HfZr5C (Cm)

HfZr5C was modelled from Hf6C (P-31m; itself a constructed crystal) by replacing 83.3% of the Hf by Zr in an ordered pattern.

How was it computed?
r2SCAN: meta-GGA DFT, gave the structure
PBEsol: plane-wave DFT, relaxed for itself
PET-MAD-S 1.6: machine-learned potential, relaxed for itself

Computing times, on virtual CPUs of a shared AMD EPYC server
Method | k-points | One run
r2SCAN | 8×8×7 | 2.6 min on 1 CPU
PBEsol | 8×8×7 | 1.7 min on 1 CPU
PET-MAD-S 1.6 | n/a | under 1 s on 1 CPU
One run is the wall time to compute the 7-atom cell from scratch, at fixed geometry with those k-points, plus any analysis of its bands, orbitals and charges, which differs between methods.

The formation energy's elemental references include diamond-cubic C. The density of states is a broadened average over interpolated bands, and can be 20% or more from the value at the Fermi level itself.

Where are the atoms?
The crystal is monoclinic (Cm). Its primitive cell in POSCAR format:
HfZr5C
1.0
5.7074 -0.0197 0.0047
-2.8708 4.9329 0.0047
0.0044 0.0076 5.2515
C Zr Hf
1 5 1
Direct
0.0004 0.0004 0.9982
0.327 0.0046 0.2518
0.6731 0.9979 0.7477
0.0046 0.327 0.2518
0.9979 0.6731 0.7477
0.6729 0.6729 0.2522
0.3241 0.3241 0.7507

What does the calculation predict?
Formation energy (eV/atom): r2SCAN gives −0.274, PBEsol gives −0.229, PET-MAD-S 1.6 gives −0.267
Volume per atom (Å³): r2SCAN gives 21.08, PBEsol gives 20.30, PET-MAD-S 1.6 gives 21.12
Bulk modulus (GPa): PBEsol gives 110, PET-MAD-S 1.6 gives 90
Density of states within 0.4 eV of E_F (states/eV per atom): r2SCAN gives 0.86, PBEsol gives 1.00
Shear modulus (GPa): PBEsol gives 52, PET-MAD-S 1.6 gives 52

It has no band gap in r2SCAN, and the states at the Fermi level are mainly Zr d.

What is known of its stability?
At 0 K, r2SCAN finds no imaginary vibration at the zone centre.